Relaxed structures from a DFT study of PF2O adsorbed on Rh(111)

They can include metastable forms and reference structures, such as a clean host or a free molecule. Learned potentials proposed many of the starting structures, and made any amorphous part.

A slab (F2OPRh64), relaxed in rev-vdW-DF2 with the first 32 atoms held:
68
Lattice="10.7803 0 0 -5.3901 9.336 0 0 0 22.5" pbc="T T F"
Rh 0 1.556 6
Rh 2.695 1.556 6
Rh 5.39 1.556 6
Rh 8.085 1.556 6
Rh -1.347 3.89 6
Rh 1.347 3.89 6
Rh 4.043 3.89 6
Rh 6.738 3.89 6
Rh -2.695 6.224 6
Rh 0 6.224 6
Rh 2.695 6.224 6
Rh 5.39 6.224 6
Rh -4.043 8.558 6
Rh -1.348 8.558 6
Rh 1.348 8.558 6
Rh 4.043 8.558 6
Rh 1.347 0.778 8.2
Rh 4.043 0.778 8.2
Rh 6.738 0.778 8.2
Rh 9.433 0.778 8.2
Rh 0 3.112 8.2
Rh 2.695 3.112 8.2
Rh 5.39 3.112 8.2
Rh 8.085 3.112 8.2
Rh -1.347 5.446 8.2
Rh 1.347 5.446 8.2
Rh 4.043 5.446 8.2
Rh 6.738 5.446 8.2
Rh -2.695 7.78 8.2
Rh 0 7.78 8.2
Rh 2.695 7.78 8.2
Rh 5.39 7.78 8.2
Rh 1.342 2.346 10.362
Rh 4.036 2.342 10.367
Rh 6.732 2.338 10.363
Rh 9.428 2.34 10.362
Rh -0.002 4.688 10.386
Rh 2.688 4.679 10.37
Rh 5.38 4.673 10.365
Rh 8.081 4.672 10.364
Rh -1.338 6.999 10.392
Rh 1.342 7.005 10.375
Rh 4.029 7 10.376
Rh 6.729 7.003 10.369
Rh -2.699 9.334 10.361
Rh -0.002 9.334 10.362
Rh 2.689 9.333 10.362
Rh 5.38 9.333 10.365
Rh -0.007 1.557 12.527
Rh 2.686 1.557 12.526
Rh 5.383 1.561 12.527
Rh 8.079 1.563 12.528
Rh -1.368 3.879 12.527
Rh 1.342 3.859 12.521
Rh 4.044 3.881 12.533
Rh 6.728 3.892 12.528
Rh -2.721 6.225 12.53
Rh 5.384 6.229 12.535
Rh -4.053 8.565 12.529
Rh -1.369 8.578 12.527
Rh 1.335 8.598 12.524
Rh 4.042 8.572 12.528
Rh -0.037 6.225 12.603
Rh 2.705 6.226 12.644
P 1.885 6.242 14.689
O 0.345 6.276 14.695
F 2.31 5.045 15.635
F 2.362 7.411 15.644

A slab (F2OPRh64), relaxed in rev-vdW-DF2 with the first 32 atoms held:
68
Lattice="10.7803 0 0 -5.3901 9.336 0 0 0 22.5" pbc="T T F"
Rh 0 1.556 6
Rh 2.695 1.556 6
Rh 5.39 1.556 6
Rh 8.085 1.556 6
Rh -1.347 3.89 6
Rh 1.347 3.89 6
Rh 4.043 3.89 6
Rh 6.738 3.89 6
Rh -2.695 6.224 6
Rh 0 6.224 6
Rh 2.695 6.224 6
Rh 5.39 6.224 6
Rh -4.043 8.558 6
Rh -1.348 8.558 6
Rh 1.348 8.558 6
Rh 4.043 8.558 6
Rh 1.347 0.778 8.2
Rh 4.043 0.778 8.2
Rh 6.738 0.778 8.2
Rh 9.433 0.778 8.2
Rh 0 3.112 8.2
Rh 2.695 3.112 8.2
Rh 5.39 3.112 8.2
Rh 8.085 3.112 8.2
Rh -1.347 5.446 8.2
Rh 1.347 5.446 8.2
Rh 4.043 5.446 8.2
Rh 6.738 5.446 8.2
Rh -2.695 7.78 8.2
Rh 0 7.78 8.2
Rh 2.695 7.78 8.2
Rh 5.39 7.78 8.2
Rh 2.687 0.004 10.362
Rh 5.386 0.001 10.362
Rh 1.345 2.344 10.369
Rh 6.734 2.335 10.361
Rh 9.43 2.335 10.362
Rh 4.036 2.362 10.4
Rh 0.001 4.671 10.363
Rh 2.693 4.676 10.373
Rh 5.383 4.672 10.355
Rh 8.082 4.67 10.361
Rh -1.35 7.005 10.362
Rh 1.346 7.003 10.366
Rh 4.035 7 10.373
Rh 6.71 6.994 10.401
Rh 2.693 9.333 10.363
Rh 5.38 9.333 10.369
Rh 5.39 1.545 12.53
Rh -0.001 1.557 12.53
Rh 2.688 1.555 12.532
Rh 8.086 1.551 12.525
Rh -1.343 3.891 12.525
Rh 1.325 3.878 12.532
Rh 6.778 3.866 12.515
Rh -2.685 6.23 12.53
Rh -0.021 6.232 12.528
Rh -4.045 8.565 12.532
Rh -1.358 8.564 12.527
Rh 1.33 8.572 12.528
Rh 4.042 8.584 12.532
Rh 4.083 3.863 12.575
Rh 5.434 6.202 12.576
Rh 2.634 6.259 12.61
O 4.728 5.059 14.459
P 3.381 5.833 14.614
F 2.509 4.971 15.612
F 3.687 7.024 15.609
